Relaxed structures: P-3m1 MgCl2(0001) on I41/amd YVO4(100)

4 cells of MgCl2(0001) on 1 of YVO4(100), with [1-100] along [001]; the film is strained by +0.4% and −1.7% in the plane and +0.6% along its normal. The learned potential PET-MAD placed the film on the substrate, for up to three pairs of terminations. DFT then relaxed up to 6 Å on each side of the interface, with the rest of the substrate held and the rest of the film rigid, and the same atoms of each slab alone.

The interface (32 Cl, 16 Mg, 48 O, 12 V and 12 Y atoms), relaxed in r2SCAN+rVV10:
120
Lattice="6.2837 0 0 0 7.1039 0 0 0 56" pbc="T T F"
O 5.881 0.001 6.513
O 5.119 3.547 6.512
O 3.581 1.297 7.647
O 1.136 2.249 7.646
O 1.136 4.851 7.641
O 3.584 5.801 7.644
V 6.276 3.55 7.698
V 4.726 7.101 7.701
Y 3.182 3.549 7.838
Y 1.534 7.101 7.837
O 5.217 3.552 9.076
O 5.785 7.098 9.078
O 2.678 3.553 10.014
O 2.038 7.1 10.016
V 3.14 0 11.326
O 4.229 1.308 11.329
O 0.488 2.243 11.329
V 1.575 3.552 11.325
Y 4.727 3.552 11.3
O 0.484 4.859 11.331
O 4.228 5.795 11.334
Y 6.272 7.103 11.303
O 2.048 0 12.631
O 2.665 3.552 12.631
O 5.807 0 13.556
O 5.189 3.552 13.556
Y 1.571 0 14.869
V 4.713 0 14.869
O 3.619 1.313 14.869
O 1.094 2.239 14.869
V 0 3.552 14.869
Y 3.142 3.552 14.869
O 1.094 4.865 14.869
O 3.619 5.79 14.869
O 5.807 0 16.183
O 5.189 3.552 16.183
O 2.048 0 17.108
O 2.665 3.552 17.108
Y 0 0 18.421
V 3.142 0 18.421
O 4.236 1.313 18.421
O 0.477 2.239 18.421
V 1.571 3.552 18.421
Y 4.713 3.552 18.421
O 0.477 4.865 18.421
O 4.236 5.79 18.421
O 2.048 0 19.735
O 2.665 3.552 19.735
O 5.807 0 20.66
O 5.189 3.552 20.66
Y 1.577 0 21.977
V 4.713 0.001 21.964
O 3.627 1.312 21.958
O 1.079 2.241 21.964
Y 3.127 3.552 21.984
V 6.276 3.553 21.971
O 1.079 4.864 21.963
O 3.628 5.792 21.957
O 5.81 0 23.279
O 5.178 3.553 23.286
O 2.628 3.553 24.202
O 2.07 7.103 24.191
Y 0.024 0 25.461
Y 4.675 3.552 25.478
V 3.127 0 25.559
O 4.263 1.307 25.62
O 0.435 2.247 25.642
V 1.573 3.552 25.573
O 0.435 4.858 25.643
O 4.264 5.798 25.623
O 1.978 0.002 26.752
O 2.72 3.552 26.769
Cl 4.853 0.005 29.08
Cl 4.861 3.557 29.089
Cl 1.663 1.792 29.159
Cl 1.663 5.322 29.159
Mg 2.72 0.005 30.47
Mg 5.893 1.781 30.523
Mg 2.721 3.557 30.485
Mg 5.893 5.333 30.523
Cl 0.64 0.005 31.903
Cl 3.792 1.778 31.853
Cl 0.635 3.557 31.912
Cl 3.792 5.336 31.854
Cl 2.684 0.006 34.994
Cl 5.826 1.782 34.994
Cl 2.684 3.558 34.994
Cl 5.826 5.334 34.994
Mg 0.594 0.007 36.37
Mg 3.736 1.783 36.37
Mg 0.594 3.559 36.37
Mg 3.736 5.335 36.37
Cl 4.788 0.006 37.746
Cl 1.646 1.782 37.746
Cl 4.788 3.558 37.746
Cl 1.646 5.334 37.746
Cl 2.684 0.006 40.873
Cl 5.826 1.782 40.873
Cl 2.684 3.558 40.873
Cl 5.826 5.334 40.873
Mg 0.594 0.007 42.248
Mg 3.736 1.783 42.248
Mg 0.594 3.559 42.248
Mg 3.736 5.335 42.248
Cl 4.788 0.006 43.624
Cl 1.646 1.782 43.624
Cl 4.788 3.558 43.624
Cl 1.646 5.334 43.624
Cl 2.708 0.005 46.72
Cl 5.85 1.781 46.72
Cl 2.708 3.557 46.72
Cl 5.85 5.333 46.72
Mg 0.617 0.006 48.094
Mg 3.758 1.782 48.094
Mg 0.617 3.558 48.094
Mg 3.758 5.334 48.094
Cl 4.812 0.006 49.482
Cl 1.67 1.782 49.482
Cl 4.812 3.558 49.482
Cl 1.67 5.334 49.482

The strained slab of P-3m1 MgCl2(0001) alone (32 Cl and 16 Mg atoms), relaxed in r2SCAN+rVV10:
48
Lattice="6.2837 0 0 0 7.1039 0 0 0 33.6" pbc="T T F"
Cl 4.791 0.01 6.608
Cl 1.649 1.785 6.609
Cl 4.79 3.563 6.611
Cl 1.648 5.337 6.608
Mg 2.698 0.01 7.992
Mg 5.84 1.788 7.994
Mg 2.698 3.564 7.994
Mg 5.84 5.34 7.995
Cl 0.611 0.013 9.368
Cl 3.749 1.785 9.367
Cl 0.61 3.563 9.369
Cl 3.752 5.34 9.368
Cl 2.67 0.01 12.504
Cl 5.812 1.786 12.504
Cl 2.67 3.562 12.504
Cl 5.812 5.338 12.504
Mg 0.58 0.011 13.88
Mg 3.722 1.786 13.88
Mg 0.58 3.562 13.88
Mg 3.722 5.338 13.88
Cl 4.773 0.01 15.256
Cl 1.631 1.786 15.256
Cl 4.773 3.562 15.256
Cl 1.631 5.338 15.256
Cl 2.67 0.01 18.383
Cl 5.812 1.786 18.383
Cl 2.67 3.562 18.383
Cl 5.812 5.338 18.383
Mg 0.58 0.011 19.759
Mg 3.722 1.786 19.759
Mg 0.58 3.562 19.759
Mg 3.722 5.338 19.759
Cl 4.773 0.01 21.134
Cl 1.631 1.786 21.134
Cl 4.773 3.562 21.134
Cl 1.631 5.338 21.134
Cl 2.694 0.008 24.231
Cl 5.836 1.784 24.231
Cl 2.694 3.56 24.231
Cl 5.836 5.336 24.231
Mg 0.602 0.009 25.605
Mg 3.744 1.785 25.605
Mg 0.602 3.561 25.605
Mg 3.744 5.337 25.605
Cl 4.797 0.009 26.992
Cl 1.655 1.785 26.992
Cl 4.797 3.561 26.992
Cl 1.655 5.337 26.992
